Relaxed structures from a DFT study of P on N's site next to P on N's site in GaN (P63mc)

They can include metastable forms and reference structures, such as a clean host or a free molecule. Learned potentials proposed many of the starting structures, and made any amorphous part.

A periodic cell (Ga78N76P2), relaxed in r2SCAN:
156
Lattice="11.1433 -2.7573 5.1844 -1.5919 -8.2718 10.3687 6.3676 -5.5145 -10.3687" pbc="T T T"
N 7.948 -6.439 -8.425
Ga 6.353 -7.355 -7.791
N 9.558 -7.359 -5.864
N 12.748 -7.352 -5.82
N 6.361 -7.348 -5.846
N 4.757 -4.604 -5.843
Ga 6.379 -9.17 -5.184
Ga 9.56 -9.176 -5.177
Ga 7.964 -6.456 -5.248
Ga 11.141 -6.453 -5.238
Ga 4.782 -6.432 -5.188
N 7.966 -6.472 -3.312
N 11.134 -6.471 -3.303
N 6.321 -3.652 -3.316
N 6.372 -9.187 -3.232
N 9.555 -9.196 -3.23
N 12.737 -9.193 -3.228
N 15.909 -9.194 -3.244
N 4.785 -6.43 -3.23
N 3.171 -3.672 -3.23
Ga 7.963 -4.584 -2.874
Ga 4.782 -10.103 -2.592
Ga 7.962 -10.105 -2.591
Ga 11.148 -10.113 -2.593
Ga 14.327 -10.115 -2.592
Ga 9.55 -7.355 -2.599
Ga 12.719 -7.354 -2.588
Ga 15.898 -7.359 -2.603
Ga 6.38 -7.347 -2.595
Ga 4.771 -4.588 -2.6
P 7.912 -4.593 -0.66
P 11.202 -4.593 -0.654
N 6.348 -12.867 -0.616
N 4.755 -10.131 -0.643
N 7.935 -10.14 -0.64
N 11.163 -10.139 -0.642
N 14.352 -10.131 -0.642
N 9.547 -7.496 -0.642
N 3.185 -7.354 -0.637
N 6.334 -7.415 -0.64
N 12.762 -7.421 -0.633
N 4.664 -4.594 -0.646
N 3.171 -1.839 -0.617
Ga 7.938 -11.958 0.007
Ga 11.144 -11.957 -0.003
Ga 14.341 -11.956 -0.003
Ga 4.761 -11.95 0.021
Ga 9.552 -9.293 -0.001
Ga 3.183 -9.188 -0.002
Ga 6.337 -9.232 -0.005
Ga 12.766 -9.241 0.001
Ga 4.776 -6.43 0.004
Ga 14.32 -6.43 0
Ga 3.113 -3.679 0.013
Ga 1.571 -0.923 -0.005
Ga 7.966 -6.666 0.095
Ga 11.129 -6.669 0.094
Ga 6.127 -3.567 0.084
N 11.148 -11.949 1.948
N 14.336 -11.948 1.949
N 3.19 -9.184 1.947
N 6.362 -9.193 1.942
N 9.557 -9.209 1.948
N 9.546 -14.7 1.951
N 4.761 -11.946 1.963
N 7.952 -11.949 1.956
N 12.749 -9.203 1.953
N 7.959 -6.483 2.026
N 11.134 -6.483 2.024
N 1.599 -6.429 1.958
N 4.779 -6.429 1.96
N 3.168 -3.681 1.957
N 6.315 -3.657 2.015
N 9.548 -3.631 2.102
Ga 6.353 -12.874 2.57
Ga 9.555 -12.864 2.573
Ga 12.744 -12.862 2.581
Ga 4.776 -10.104 2.583
Ga 7.956 -10.101 2.57
Ga 11.152 -10.111 2.584
Ga 14.34 -10.113 2.597
Ga 6.347 -7.369 2.624
Ga 12.747 -7.372 2.618
Ga 3.187 -7.35 2.594
Ga 1.582 -4.592 2.599
Ga 4.745 -4.601 2.627
Ga 7.932 -4.604 2.595
Ga 11.163 -4.605 2.593
Ga 3.177 -1.842 2.566
Ga 6.365 -1.82 2.611
Ga 9.547 -7.391 2.656
N 6.356 -12.872 4.516
N 9.569 -12.868 4.518
N 12.75 -12.87 4.525
N 1.71 -10.103 4.547
N 4.82 -10.097 4.524
N 7.974 -10.077 4.507
N 11.15 -10.096 4.528
N 3.203 -7.34 4.55
N 1.607 -4.561 4.547
N 11.136 -4.606 4.55
N 14.312 -15.612 4.593
N 6.361 -7.357 4.569
N 9.538 -7.366 4.588
N 12.698 -7.364 4.559
N 4.773 -4.595 4.569
N 7.945 -4.607 4.552
Ga 4.747 -11.936 5.119
Ga 7.961 -11.919 5.062
Ga 11.174 -11.932 5.127
Ga 12.722 -14.69 5.206
Ga 3.262 -9.178 5.193
Ga 6.391 -9.193 5.194
Ga 9.561 -9.202 5.2
Ga 12.738 -9.196 5.192
Ga 1.637 -6.381 5.192
Ga 4.784 -6.428 5.203
Ga 7.949 -6.437 5.199
Ga 11.123 -6.438 5.194
Ga 6.368 -3.675 5.19
Ga 9.539 -3.684 5.171
N 7.961 -11.896 6.977
N 11.191 -11.923 7.059
N 3.196 -9.183 7.144
N 6.374 -9.197 7.146
N 1.599 -6.425 7.144
N 4.778 -6.437 7.148
N 7.958 -6.441 7.149
N 11.137 -6.436 7.141
N 12.716 -14.694 7.153
N 9.562 -9.2 7.151
Ga 9.55 -12.854 7.501
Ga 12.741 -12.854 7.78
Ga 1.62 -10.116 7.807
Ga 4.78 -10.116 7.778
Ga 7.967 -10.118 7.779
Ga 11.158 -10.115 7.781
Ga 6.369 -7.357 7.783
Ga 9.552 -7.357 7.781
Ga 0.008 -7.329 7.809
Ga 3.185 -7.347 7.783
N 4.725 -10.045 9.734
N 7.968 -9.965 9.733
N 11.207 -10.042 9.738
N 3.166 -7.329 9.733
N 6.365 -7.333 9.732
N 9.576 -7.328 9.731
Ga 6.338 -9.153 10.374
Ga 3.147 -9.149 10.373
Ga 9.596 -9.147 10.379
Ga 11.39 -11.832 10.461
Ga 7.964 -11.685 10.569
N 6.365 -9.188 12.326
N 9.558 -9.186 12.335
N 11.191 -11.924 12.392
Ga 7.958 -10.058 13.033
